Relaxed surfaces of OsNi13O14 (R-3)

Miller indices refer to the conventional cell with roughly a = 7.8 Å, c = 14.5 Å. A slab's termination, or an adsorbate's site, needn't be the most stable one. Unless it was free, the lattice is the bulk crystal's, which may come from another functional.

A (3-1-24) slab with CO added as an adsorbate (1 C, 52 Ni, 57 O and 4 Os atoms, net moment 8 μB), relaxed in r2SCAN with the first 56 atoms held:
114
Lattice="6.6122 0 0 -2.7252 18.5742 0 0 0 20.758" pbc="T T F"
Os 1.167 17.186 5.754
O 4.514 0.593 6.043
Ni 2.539 1.304 6.047
O 0.564 1.932 6.035
Ni 5.19 2.597 5.986
O 3.205 3.26 6.039
Ni 1.253 3.932 6.005
O 5.873 4.627 5.965
Ni 3.835 5.275 6.002
O 1.871 5.944 6.034
Ni -0.103 6.626 6
O 4.515 7.275 6.041
Ni 2.537 7.925 6.03
O 0.546 8.593 6.02
Ni 5.173 9.248 6.035
O 3.195 9.907 6.02
Ni 1.192 10.569 5.972
O -0.793 11.234 6.027
Ni 3.841 11.888 6.033
O 1.856 12.553 6.009
Ni -0.128 13.192 6.022
O 4.509 13.875 6.019
Ni 2.533 14.511 6.022
O 0.536 15.201 6.031
Ni -1.447 15.849 6.007
O 3.148 16.52 5.983
Ni 3.795 18.531 6.01
O -0.815 17.866 6.059
Ni 3.123 16.534 8.044
Ni 4.506 0.567 8.085
O 2.534 1.268 8.1
Ni 0.548 1.899 8.076
O 5.168 2.593 8.091
Ni 3.191 3.23 8.072
O 1.209 3.924 8.067
Os 5.83 4.578 8.07
O 3.846 5.258 8.089
Ni 1.863 5.941 8.07
O -0.128 6.585 8.069
Ni 4.489 7.269 8.074
O 2.505 7.921 8.097
Ni 0.539 8.596 8.054
O 5.174 9.248 8.1
Ni 3.189 9.904 8.057
O 1.224 10.564 8.06
Ni -0.808 11.239 8.068
O 3.826 11.892 8.091
Ni 1.844 12.571 8.054
O -0.146 13.214 8.085
Ni 4.48 13.889 8.072
O 2.485 14.534 8.065
Ni 0.506 15.219 8.083
O -1.487 15.86 8.058
Ni -0.838 17.846 8.094
O 3.78 18.518 8.072
O 1.12 17.202 8.198
O 4.451 13.883 10.149
O 4.51 0.621 10.177
Ni 2.518 1.267 10.182
O 0.532 1.94 10.164
Ni 5.154 2.581 10.202
O 3.172 3.261 10.165
Ni 1.193 3.913 10.189
O 5.777 4.589 10.202
Ni 3.807 5.246 10.2
O 1.822 5.902 10.158
Ni -0.156 6.552 10.205
O 4.489 7.227 10.161
Ni 2.504 7.879 10.185
O 0.507 8.561 10.191
Ni 5.13 9.203 10.188
O 3.146 9.891 10.169
Os 1.16 10.565 10.186
O -0.831 11.221 10.188
Ni 3.801 11.914 10.185
O 1.822 12.549 10.161
Ni -0.175 13.241 10.178
Ni 2.476 14.573 10.161
O 0.478 15.198 10.165
Ni -1.508 15.877 10.16
O 3.126 16.529 10.221
Ni 1.132 17.195 10.2
O -0.863 17.865 10.178
Ni 3.764 18.512 10.168
Ni 4.479 0.626 12.222
O 2.5 1.281 12.228
Ni 0.525 1.956 12.23
O 5.15 2.596 12.242
Ni 3.162 3.257 12.225
O 1.179 3.915 12.229
O 3.804 5.24 12.237
Ni 1.825 5.898 12.225
O -0.162 6.552 12.238
Ni 4.458 7.221 12.23
O 2.48 7.871 12.216
O 5.123 9.202 12.223
O 3.785 11.883 12.216
O -0.187 13.202 12.213
Ni 4.449 13.848 12.206
O 2.454 14.54 12.182
Ni 0.471 15.172 12.224
O -1.502 15.855 12.181
O 1.109 17.197 12.219
Ni -0.873 17.874 12.227
O 3.763 18.537 12.192
Ni 5.805 4.576 12.282
Ni 0.485 8.519 12.261
Ni 3.159 9.87 12.257
O 1.122 10.517 12.29
Ni -0.874 11.214 12.253
Ni 1.804 12.539 12.266
Os 3.115 16.529 12.541
C 3.131 16.526 14.335
O 3.147 16.528 15.505

A (3-1-24) slab with H2O added as an adsorbate (2 H, 52 Ni, 57 O and 4 Os atoms, net moment 8.1 μB), relaxed in r2SCAN with the first 56 atoms held:
115
Lattice="6.6122 0 0 -2.7252 18.5742 0 0 0 20.758" pbc="T T F"
Os 1.167 17.186 5.754
O 4.514 0.593 6.043
Ni 2.539 1.304 6.047
O 0.564 1.932 6.035
Ni 5.19 2.597 5.986
O 3.205 3.26 6.039
Ni 1.253 3.932 6.005
O 5.873 4.627 5.965
Ni 3.835 5.275 6.002
O 1.871 5.944 6.034
Ni -0.103 6.626 6
O 4.515 7.275 6.041
Ni 2.537 7.925 6.03
O 0.546 8.593 6.02
Ni 5.173 9.248 6.035
O 3.195 9.907 6.02
Ni 1.192 10.569 5.972
O -0.793 11.234 6.027
Ni 3.841 11.888 6.033
O 1.856 12.553 6.009
Ni -0.128 13.192 6.022
O 4.509 13.875 6.019
Ni 2.533 14.511 6.022
O 0.536 15.201 6.031
Ni -1.447 15.849 6.007
O 3.148 16.52 5.983
Ni 3.795 18.531 6.01
O -0.815 17.866 6.059
Ni 3.123 16.534 8.044
Ni 4.506 0.567 8.085
O 2.534 1.268 8.1
Ni 0.548 1.899 8.076
O 5.168 2.593 8.091
Ni 3.191 3.23 8.072
O 1.209 3.924 8.067
Os 5.83 4.578 8.07
O 3.846 5.258 8.089
Ni 1.863 5.941 8.07
O -0.128 6.585 8.069
Ni 4.489 7.269 8.074
O 2.505 7.921 8.097
Ni 0.539 8.596 8.054
O 5.174 9.248 8.1
Ni 3.189 9.904 8.057
O 1.224 10.564 8.06
Ni -0.808 11.239 8.068
O 3.826 11.892 8.091
Ni 1.844 12.571 8.054
O -0.146 13.214 8.085
Ni 4.48 13.889 8.072
O 2.485 14.534 8.065
Ni 0.506 15.219 8.083
O -1.487 15.86 8.058
Ni -0.838 17.846 8.094
O 3.78 18.518 8.072
O 1.12 17.202 8.198
O 1.836 12.584 10.014
O 0.494 15.196 10.137
O 4.505 0.596 10.19
Ni 2.514 1.251 10.185
O 0.53 1.933 10.16
Ni 5.151 2.571 10.201
O 3.171 3.246 10.166
Ni 1.189 3.902 10.192
O 5.778 4.578 10.19
Ni 3.808 5.232 10.199
O 1.819 5.893 10.158
Ni -0.157 6.541 10.205
O 4.494 7.214 10.159
Ni 2.504 7.868 10.183
O 0.527 8.599 10.194
Ni 5.137 9.2 10.185
O 3.155 9.862 10.186
Os 1.181 10.609 10.242
O -0.842 11.201 10.196
Ni 3.789 11.914 10.175
Ni -0.163 13.24 10.174
O 4.446 13.874 10.164
Ni 2.459 14.549 10.192
Ni -1.479 15.856 10.16
Ni 1.114 17.177 10.217
O -0.86 17.852 10.173
Ni 3.773 18.518 10.166
O 3.159 16.531 10.256
Ni 4.465 0.626 12.225
O 2.495 1.254 12.237
Ni 0.521 1.935 12.233
O 5.142 2.571 12.244
Ni 3.155 3.238 12.224
O 1.179 3.89 12.234
O 3.798 5.213 12.238
Ni 1.822 5.865 12.224
O -0.165 6.523 12.239
Ni 4.451 7.18 12.226
O 2.478 7.833 12.224
O 5.104 9.159 12.231
O 3.738 11.835 12.214
O -0.218 13.133 12.212
Ni 4.422 13.78 12.202
O -1.547 15.826 12.189
O 3.74 18.509 12.204
Ni 5.804 4.548 12.299
Ni 0.465 8.461 12.271
Ni 3.152 9.803 12.25
O 1.083 10.393 12.328
Ni -0.919 11.158 12.252
Ni 1.712 12.335 12.276
O 2.46 14.528 12.268
Ni 0.425 15.1 12.316
O 1.109 17.179 12.322
Ni -0.89 17.841 12.257
Os 3.076 16.491 12.378
O 2.672 16.289 14.489
H 1.787 16.694 14.532
H 2.496 15.334 14.559

A (3-1-24) slab with H2O added as an adsorbate (2 H, 52 Ni, 57 O and 4 Os atoms, net moment 8 μB), relaxed in r2SCAN with the first 56 atoms held:
115
Lattice="6.6122 0 0 -2.7252 18.5742 0 0 0 20.758" pbc="T T F"
Os 1.167 17.186 5.754
O 4.514 0.593 6.043
Ni 2.539 1.304 6.047
O 0.564 1.932 6.035
Ni 5.19 2.597 5.986
O 3.205 3.26 6.039
Ni 1.253 3.932 6.005
O 5.873 4.627 5.965
Ni 3.835 5.275 6.002
O 1.871 5.944 6.034
Ni -0.103 6.626 6
O 4.515 7.275 6.041
Ni 2.537 7.925 6.03
O 0.546 8.593 6.02
Ni 5.173 9.248 6.035
O 3.195 9.907 6.02
Ni 1.192 10.569 5.972
O -0.793 11.234 6.027
Ni 3.841 11.888 6.033
O 1.856 12.553 6.009
Ni -0.128 13.192 6.022
O 4.509 13.875 6.019
Ni 2.533 14.511 6.022
O 0.536 15.201 6.031
Ni -1.447 15.849 6.007
O 3.148 16.52 5.983
Ni 3.795 18.531 6.01
O -0.815 17.866 6.059
Ni 3.123 16.534 8.044
Ni 4.506 0.567 8.085
O 2.534 1.268 8.1
Ni 0.548 1.899 8.076
O 5.168 2.593 8.091
Ni 3.191 3.23 8.072
O 1.209 3.924 8.067
Os 5.83 4.578 8.07
O 3.846 5.258 8.089
Ni 1.863 5.941 8.07
O -0.128 6.585 8.069
Ni 4.489 7.269 8.074
O 2.505 7.921 8.097
Ni 0.539 8.596 8.054
O 5.174 9.248 8.1
Ni 3.189 9.904 8.057
O 1.224 10.564 8.06
Ni -0.808 11.239 8.068
O 3.826 11.892 8.091
Ni 1.844 12.571 8.054
O -0.146 13.214 8.085
Ni 4.48 13.889 8.072
O 2.485 14.534 8.065
Ni 0.506 15.219 8.083
O -1.487 15.86 8.058
Ni -0.838 17.846 8.094
O 3.78 18.518 8.072
O 1.12 17.202 8.198
O 3.145 16.534 10.024
O 4.512 0.611 10.227
Ni 2.524 1.256 10.183
O 0.529 1.928 10.167
Ni 5.153 2.568 10.211
O 3.174 3.259 10.165
Ni 1.194 3.906 10.187
O 5.775 4.589 10.196
Ni 3.808 5.243 10.2
O 1.821 5.902 10.157
Ni -0.156 6.552 10.204
O 4.49 7.229 10.16
Ni 2.504 7.88 10.183
O 0.511 8.573 10.189
Ni 5.13 9.206 10.187
O 3.147 9.894 10.171
Os 1.163 10.58 10.192
O -0.835 11.224 10.191
Ni 3.797 11.924 10.186
O 1.822 12.564 10.158
Ni -0.177 13.246 10.179
O 4.446 13.893 10.167
Ni 2.485 14.601 10.178
O 0.482 15.195 10.186
Ni -1.514 15.885 10.176
Ni 1.157 17.19 10.211
O -0.853 17.852 10.195
Ni 3.759 18.492 10.182
O 2.48 1.284 12.218
Ni 0.53 1.947 12.219
Ni 3.164 3.25 12.221
O 1.185 3.912 12.228
O 3.803 5.239 12.238
Ni 1.826 5.893 12.221
O -0.161 6.553 12.237
Ni 4.457 7.216 12.227
O 2.48 7.87 12.217
O 5.118 9.2 12.225
O 3.775 11.885 12.219
O -0.197 13.196 12.222
Ni 4.439 13.839 12.226
Ni 0.443 15.151 12.242
O -1.533 15.868 12.238
Ni -0.841 17.865 12.236
O 3.803 18.457 12.232
Ni 4.479 0.627 12.327
O 5.167 2.608 12.252
Ni 5.811 4.573 12.281
Ni 0.482 8.513 12.259
Ni 3.154 9.865 12.255
O 1.11 10.499 12.295
Ni -0.882 11.205 12.253
Ni 1.792 12.529 12.269
O 2.463 14.57 12.252
O 1.111 17.113 12.258
Os 3.103 16.504 12.545
H 2.335 17.977 14.225
O 4.589 0.283 14.367
H 5.248 0.857 14.775

A (3-1-24) slab (52 Ni, 56 O and 4 Os atoms, net moment 8 μB), relaxed in r2SCAN with the first 56 atoms held:
112
Lattice="6.6122 0 0 -2.7252 18.5742 0 0 0 20.758" pbc="T T F"
Os 1.167 17.186 5.754
O 4.514 0.593 6.043
Ni 2.539 1.304 6.047
O 0.564 1.932 6.035
Ni 5.19 2.597 5.986
O 3.205 3.26 6.039
Ni 1.253 3.932 6.005
O 5.873 4.627 5.965
Ni 3.835 5.275 6.002
O 1.871 5.944 6.034
Ni -0.103 6.626 6
O 4.515 7.275 6.041
Ni 2.537 7.925 6.03
O 0.546 8.593 6.02
Ni 5.173 9.248 6.035
O 3.195 9.907 6.02
Ni 1.192 10.569 5.972
O -0.793 11.234 6.027
Ni 3.841 11.888 6.033
O 1.856 12.553 6.009
Ni -0.128 13.192 6.022
O 4.509 13.875 6.019
Ni 2.533 14.511 6.022
O 0.536 15.201 6.031
Ni -1.447 15.849 6.007
O 3.148 16.52 5.983
Ni 3.795 18.531 6.01
O -0.815 17.866 6.059
Ni 3.123 16.534 8.044
Ni 4.506 0.567 8.085
O 2.534 1.268 8.1
Ni 0.548 1.899 8.076
O 5.168 2.593 8.091
Ni 3.191 3.23 8.072
O 1.209 3.924 8.067
Os 5.83 4.578 8.07
O 3.846 5.258 8.089
Ni 1.863 5.941 8.07
O -0.128 6.585 8.069
Ni 4.489 7.269 8.074
O 2.505 7.921 8.097
Ni 0.539 8.596 8.054
O 5.174 9.248 8.1
Ni 3.189 9.904 8.057
O 1.224 10.564 8.06
Ni -0.808 11.239 8.068
O 3.826 11.892 8.091
Ni 1.844 12.571 8.054
O -0.146 13.214 8.085
Ni 4.48 13.889 8.072
O 2.485 14.534 8.065
Ni 0.506 15.219 8.083
O -1.487 15.86 8.058
Ni -0.838 17.846 8.094
O 3.78 18.518 8.072
O 1.12 17.202 8.198
O 3.145 16.533 10.054
O 4.511 0.614 10.191
Ni 2.519 1.26 10.185
O 0.533 1.933 10.173
Ni 5.154 2.574 10.205
O 3.171 3.256 10.168
Ni 1.192 3.908 10.191
O 5.772 4.583 10.199
Ni 3.806 5.243 10.201
O 1.82 5.9 10.159
Ni -0.158 6.55 10.205
O 4.488 7.226 10.161
Ni 2.503 7.878 10.184
O 0.508 8.565 10.19
Ni 5.129 9.205 10.188
O 3.145 9.891 10.17
Os 1.16 10.573 10.19
O -0.833 11.224 10.191
Ni 3.797 11.921 10.187
O 1.819 12.558 10.163
Ni -0.177 13.248 10.182
O 4.45 13.887 10.163
Ni 2.48 14.586 10.178
O 0.48 15.204 10.187
Ni -1.511 15.881 10.171
Ni 1.147 17.19 10.21
O -0.854 17.86 10.199
Ni 3.765 18.502 10.179
Ni 4.479 0.619 12.237
O 2.501 1.268 12.238
Ni 0.521 1.947 12.233
O 5.149 2.586 12.249
Ni 3.161 3.252 12.225
O 1.18 3.908 12.232
O 3.802 5.236 12.239
Ni 1.823 5.894 12.224
O -0.163 6.55 12.238
Ni 4.455 7.218 12.228
O 2.478 7.869 12.217
O 5.118 9.2 12.223
O 3.779 11.884 12.219
O -0.199 13.21 12.224
Ni 4.435 13.845 12.222
O 2.454 14.544 12.225
Ni 0.456 15.167 12.245
O -1.54 15.875 12.217
Ni -0.873 17.867 12.24
O 3.756 18.507 12.223
Ni 5.807 4.571 12.286
Ni 0.481 8.517 12.259
Ni 3.153 9.868 12.255
O 1.111 10.511 12.295
Ni -0.881 11.211 12.253
Ni 1.792 12.538 12.272
O 1.113 17.187 12.267
Os 3.09 16.516 12.507

A (3-1-24) slab (52 Ni, 56 O and 4 Os atoms, net moment 8 μB), relaxed in r2SCAN with the first 56 atoms held:
112
Lattice="6.6122 0 0 -2.7252 18.5742 0 0 0 20.758" pbc="T T F"
Os 1.167 17.186 5.754
O 4.514 0.593 6.043
Ni 2.539 1.304 6.047
O 0.564 1.932 6.035
Ni 5.19 2.597 5.986
O 3.205 3.26 6.039
Ni 1.253 3.932 6.005
O 5.873 4.627 5.965
Ni 3.835 5.275 6.002
O 1.871 5.944 6.034
Ni -0.103 6.626 6
O 4.515 7.275 6.041
Ni 2.537 7.925 6.03
O 0.546 8.593 6.02
Ni 5.173 9.248 6.035
O 3.195 9.907 6.02
Ni 1.192 10.569 5.972
O -0.793 11.234 6.027
Ni 3.841 11.888 6.033
O 1.856 12.553 6.009
Ni -0.128 13.192 6.022
O 4.509 13.875 6.019
Ni 2.533 14.511 6.022
O 0.536 15.201 6.031
Ni -1.447 15.849 6.007
O 3.148 16.52 5.983
Ni 3.795 18.531 6.01
O -0.815 17.866 6.059
Ni 3.123 16.534 8.044
Ni 4.506 0.567 8.085
O 2.534 1.268 8.1
Ni 0.548 1.899 8.076
O 5.168 2.593 8.091
Ni 3.191 3.23 8.072
O 1.209 3.924 8.067
Os 5.83 4.578 8.07
O 3.846 5.258 8.089
Ni 1.863 5.941 8.07
O -0.128 6.585 8.069
Ni 4.489 7.269 8.074
O 2.505 7.921 8.097
Ni 0.539 8.596 8.054
O 5.174 9.248 8.1
Ni 3.189 9.904 8.057
O 1.224 10.564 8.06
Ni -0.808 11.239 8.068
O 3.826 11.892 8.091
Ni 1.844 12.571 8.054
O -0.146 13.214 8.085
Ni 4.48 13.889 8.072
O 2.485 14.534 8.065
Ni 0.506 15.219 8.083
O -1.487 15.86 8.058
Ni -0.838 17.846 8.094
O 3.78 18.518 8.072
O 1.12 17.202 8.198
O 1.84 12.592 10.013
O 3.136 16.534 10.054
O 4.505 0.609 10.186
Ni 2.514 1.245 10.187
O 0.529 1.927 10.17
Ni 5.152 2.564 10.202
O 3.17 3.246 10.165
Ni 1.191 3.896 10.19
O 5.774 4.581 10.193
Ni 3.806 5.231 10.198
O 1.818 5.893 10.157
Ni -0.155 6.545 10.203
O 4.495 7.215 10.159
Ni 2.506 7.87 10.184
O 0.531 8.602 10.195
Ni 5.139 9.205 10.185
O 3.155 9.861 10.191
Os 1.184 10.619 10.246
O -0.837 11.202 10.193
Ni 3.791 11.923 10.177
Ni -0.162 13.241 10.173
O 4.455 13.875 10.169
Ni 2.481 14.577 10.2
O 0.481 15.194 10.193
Ni -1.51 15.866 10.172
Ni 1.144 17.182 10.21
O -0.859 17.847 10.197
Ni 3.76 18.492 10.172
Ni 4.468 0.599 12.229
O 2.493 1.246 12.239
Ni 0.52 1.915 12.233
O 5.145 2.569 12.245
Ni 3.156 3.224 12.224
O 1.177 3.886 12.23
O 3.802 5.209 12.236
Ni 1.824 5.86 12.222
O -0.165 6.519 12.235
Ni 4.454 7.179 12.223
O 2.483 7.83 12.223
O 5.114 9.162 12.228
Ni -0.905 11.168 12.25
O 3.757 11.832 12.211
O -0.192 13.153 12.212
Ni 4.427 13.79 12.222
O -1.536 15.826 12.222
O 3.734 18.501 12.205
Ni 5.804 4.538 12.281
Ni 0.472 8.459 12.27
Ni 3.163 9.806 12.255
O 1.103 10.388 12.328
Ni 1.737 12.344 12.275
O 2.481 14.529 12.265
Ni 0.481 15.112 12.252
O 1.122 17.172 12.265
Ni -0.887 17.821 12.251
Os 3.103 16.486 12.509

A (3-1-24) slab (52 Ni, 56 O and 4 Os atoms, net moment 8 μB), relaxed in HSE06+D4 with the first 56 atoms held:
112
Lattice="6.6122 0 0 -2.7252 18.5742 0 0 0 20.758" pbc="T T F"
Os 1.167 17.186 5.754
O 4.514 0.593 6.043
Ni 2.539 1.304 6.047
O 0.564 1.932 6.035
Ni 5.19 2.597 5.986
O 3.205 3.26 6.039
Ni 1.253 3.932 6.005
O 5.873 4.627 5.965
Ni 3.835 5.275 6.002
O 1.871 5.944 6.034
Ni -0.103 6.626 6
O 4.515 7.275 6.041
Ni 2.537 7.925 6.03
O 0.546 8.593 6.02
Ni 5.173 9.248 6.035
O 3.195 9.907 6.02
Ni 1.192 10.569 5.972
O -0.793 11.234 6.027
Ni 3.841 11.888 6.033
O 1.856 12.553 6.009
Ni -0.128 13.192 6.022
O 4.509 13.875 6.019
Ni 2.533 14.511 6.022
O 0.536 15.201 6.031
Ni -1.447 15.849 6.007
O 3.148 16.52 5.983
Ni 3.795 18.531 6.01
O -0.815 17.866 6.059
Ni 3.123 16.534 8.044
Ni 4.506 0.567 8.085
O 2.534 1.268 8.1
Ni 0.548 1.899 8.076
O 5.168 2.593 8.091
Ni 3.191 3.23 8.072
O 1.209 3.924 8.067
Os 5.83 4.578 8.07
O 3.846 5.258 8.089
Ni 1.863 5.941 8.07
O -0.128 6.585 8.069
Ni 4.489 7.269 8.074
O 2.505 7.921 8.097
Ni 0.539 8.596 8.054
O 5.174 9.248 8.1
Ni 3.189 9.904 8.057
O 1.224 10.564 8.06
Ni -0.808 11.239 8.068
O 3.826 11.892 8.091
Ni 1.844 12.571 8.054
O -0.146 13.214 8.085
Ni 4.48 13.889 8.072
O 2.485 14.534 8.065
Ni 0.506 15.219 8.083
O -1.487 15.86 8.058
Ni -0.838 17.846 8.094
O 3.78 18.518 8.072
O 1.12 17.202 8.198
O 3.149 16.532 10.044
O 1.848 5.904 10.147
O 4.501 7.229 10.149
O 4.517 0.621 10.18
Ni 2.525 1.264 10.171
O 0.541 1.933 10.164
Ni 5.167 2.585 10.179
O 3.185 3.258 10.155
Ni 1.203 3.915 10.167
O 5.825 4.581 10.228
Ni 3.831 5.245 10.172
Ni -0.138 6.555 10.175
Ni 2.515 7.889 10.167
O 0.52 8.53 10.166
Ni 5.16 9.217 10.168
O 3.197 9.879 10.167
Os 1.173 10.566 10.187
O -0.847 11.25 10.169
Ni 3.8 11.91 10.17
O 1.835 12.6 10.182
Ni -0.165 13.24 10.168
O 4.462 13.886 10.152
Ni 2.49 14.59 10.163
O 0.487 15.206 10.179
Ni -1.507 15.881 10.157
Ni 1.155 17.191 10.198
O -0.854 17.864 10.191
Ni 3.768 18.502 10.166
Ni 4.49 0.633 12.211
O 2.512 1.273 12.233
Ni 0.533 1.953 12.206
O 5.159 2.599 12.243
Ni 3.17 3.263 12.197
O 1.193 3.919 12.229
Ni 5.81 4.584 12.239
O 3.825 5.245 12.229
Ni 1.84 5.908 12.194
O -0.144 6.56 12.23
Ni 4.48 7.233 12.194
O 2.503 7.887 12.213
Ni 0.509 8.549 12.215
O 5.141 9.215 12.212
Ni 3.163 9.88 12.208
Ni -0.838 11.213 12.211
O 3.796 11.889 12.22
Ni 1.808 12.541 12.226
O -0.175 13.222 12.224
Ni 4.457 13.849 12.192
O 2.471 14.538 12.219
Ni 0.47 15.186 12.216
O -1.508 15.862 12.208
Ni -0.865 17.87 12.22
O 3.76 18.532 12.223
O 1.162 10.553 12.35
O 1.116 17.2 12.262
Os 3.111 16.529 12.465

A (3-1-24) slab with CO added as an adsorbate (1 C, 52 Ni, 57 O and 4 Os atoms, net moment 8 μB), relaxed in HSE06+D4 with the first 56 atoms held:
114
Lattice="6.6122 0 0 -2.7252 18.5742 0 0 0 20.758" pbc="T T F"
Os 1.167 17.186 5.754
O 4.514 0.593 6.043
Ni 2.539 1.304 6.047
O 0.564 1.932 6.035
Ni 5.19 2.597 5.986
O 3.205 3.26 6.039
Ni 1.253 3.932 6.005
O 5.873 4.627 5.965
Ni 3.835 5.275 6.002
O 1.871 5.944 6.034
Ni -0.103 6.626 6
O 4.515 7.275 6.041
Ni 2.537 7.925 6.03
O 0.546 8.593 6.02
Ni 5.173 9.248 6.035
O 3.195 9.907 6.02
Ni 1.192 10.569 5.972
O -0.793 11.234 6.027
Ni 3.841 11.888 6.033
O 1.856 12.553 6.009
Ni -0.128 13.192 6.022
O 4.509 13.875 6.019
Ni 2.533 14.511 6.022
O 0.536 15.201 6.031
Ni -1.447 15.849 6.007
O 3.148 16.52 5.983
Ni 3.795 18.531 6.01
O -0.815 17.866 6.059
Ni 3.123 16.534 8.044
Ni 4.506 0.567 8.085
O 2.534 1.268 8.1
Ni 0.548 1.899 8.076
O 5.168 2.593 8.091
Ni 3.191 3.23 8.072
O 1.209 3.924 8.067
Os 5.83 4.578 8.07
O 3.846 5.258 8.089
Ni 1.863 5.941 8.07
O -0.128 6.585 8.069
Ni 4.489 7.269 8.074
O 2.505 7.921 8.097
Ni 0.539 8.596 8.054
O 5.174 9.248 8.1
Ni 3.189 9.904 8.057
O 1.224 10.564 8.06
Ni -0.808 11.239 8.068
O 3.826 11.892 8.091
Ni 1.844 12.571 8.054
O -0.146 13.214 8.085
Ni 4.48 13.889 8.072
O 2.485 14.534 8.065
Ni 0.506 15.219 8.083
O -1.487 15.86 8.058
Ni -0.838 17.846 8.094
O 3.78 18.518 8.072
O 1.12 17.202 8.198
O 1.847 5.905 10.146
O 4.501 7.228 10.148
O 4.461 13.883 10.137
O 4.517 0.627 10.165
Ni 2.527 1.271 10.168
O 0.543 1.939 10.154
Ni 5.169 2.591 10.178
O 3.186 3.262 10.152
Ni 1.205 3.919 10.167
O 5.825 4.585 10.225
Ni 3.831 5.247 10.173
Ni -0.137 6.556 10.178
Ni 2.515 7.888 10.168
O 0.518 8.528 10.171
Ni 5.16 9.213 10.17
O 3.198 9.875 10.163
Os 1.175 10.562 10.186
O -0.847 11.243 10.167
Ni 3.802 11.902 10.166
O 1.836 12.592 10.159
Ni -0.166 13.23 10.163
Ni 2.484 14.571 10.151
O 0.485 15.2 10.157
Ni -1.499 15.875 10.153
O 3.136 16.532 10.208
Ni 1.139 17.197 10.189
O -0.861 17.866 10.169
Ni 3.77 18.517 10.16
Ni 4.495 0.631 12.199
O 2.515 1.28 12.223
Ni 0.539 1.959 12.202
O 5.163 2.601 12.236
Ni 3.174 3.263 12.199
O 1.194 3.921 12.226
Ni 5.812 4.584 12.241
O 3.825 5.244 12.227
Ni 1.841 5.906 12.196
O -0.144 6.558 12.232
Ni 4.48 7.229 12.196
O 2.503 7.883 12.212
Ni 0.506 8.541 12.225
O 5.136 9.21 12.213
Ni 3.159 9.875 12.206
Ni -0.842 11.207 12.213
O 3.791 11.882 12.208
Ni 1.807 12.526 12.207
O -0.171 13.207 12.21
Ni 4.46 13.846 12.18
O 2.467 14.526 12.174
Ni 0.482 15.177 12.196
O -1.484 15.848 12.176
O 1.113 17.207 12.208
Ni -0.861 17.874 12.202
O 3.775 18.548 12.186
O 1.148 10.53 12.347
Os 3.125 16.53 12.5
C 3.128 16.526 14.291
O 3.13 16.525 15.455
